Tetragonal CuGa3P2Te2 from first principles

This crystal was built from CuGa3P2Se2 (P-4m2; itself a constructed crystal) by replacing Se by Te.

Method
Structure relaxed by HSE06 in our DFT code. Relaxed separately: r2SCAN (our DFT code), the machine-learned potential MACE-MPA-0 and r2SCAN+D3(BJ) (GPAW).

Computing times, on virtual CPUs of a shared AMD EPYC server
Method | k-points | One run
HSE06 (our DFT code) | 7×7×2 | 1.7 min on 2 CPUs
r2SCAN (our DFT code) | 7×7×2 | 54 s on 1 CPU
r2SCAN+D3(BJ) (GPAW) | 7×7×2 | not given
r2SCANh (VASP) | 4×4×1 | not given
MACE-MPA-0 | n/a | under 1 s on 1 CPU
One run is the wall time to compute the 8-atom cell from scratch, at fixed geometry with those k-points, plus any analysis of its bands, orbitals and charges, which differs between methods.

Spin-orbit coupling is left out of the properties listed below, though the crystal holds Te. The formation energy's elemental references include orthorhombic P.

Properties
Property | Method and value
Band gap (eV) | HSE06 gives 1.14, r2SCAN gives 0.58, r2SCAN+D3(BJ) gives 0.64
Formation energy (eV/atom) | HSE06 gives −0.429, r2SCAN gives −0.392, MACE-MPA-0 gives −0.347
Volume per atom (Å³) | HSE06 gives 23.75, r2SCAN gives 23.56, MACE-MPA-0 gives 24.34, r2SCAN+D3(BJ) gives 23.30
Bulk modulus (GPa) | MACE-MPA-0 gives 61
Harmonic-mean hole mass (m_e) | r2SCAN gives 0.22
Shear modulus (GPa) | MACE-MPA-0 gives 28

In HSE06 the gap is direct. All-electron WC in the program FLEUR disagrees on the band gap, giving 0.22 eV. Local-orbital WC in the program SIESTA disagrees on the band gap, giving 0.26 eV.

Stability
At 0 K, HSE06 finds no imaginary vibration at the zone centre.

Structure
data_CuGa3P2Te2
_symmetry_space_group_name_H-M 'P-4m2'
_symmetry_Int_Tables_number 115
_cell_length_a 4.033
_cell_length_b 4.033
_cell_length_c 11.684
_cell_angle_alpha 90
_cell_angle_beta 90
_cell_angle_gamma 90
loop_
_atom_site_label
_atom_site_fract_x
_atom_site_fract_y
_atom_site_fract_z
P1 0 0.5 0.3873
Cu1 0 0 0
Ga1 0 0 0.5
Ga2 0.5 0.5 0.2751
Te1 0.5 0 0.1336

Cu has 4 Te at 2.55 Å.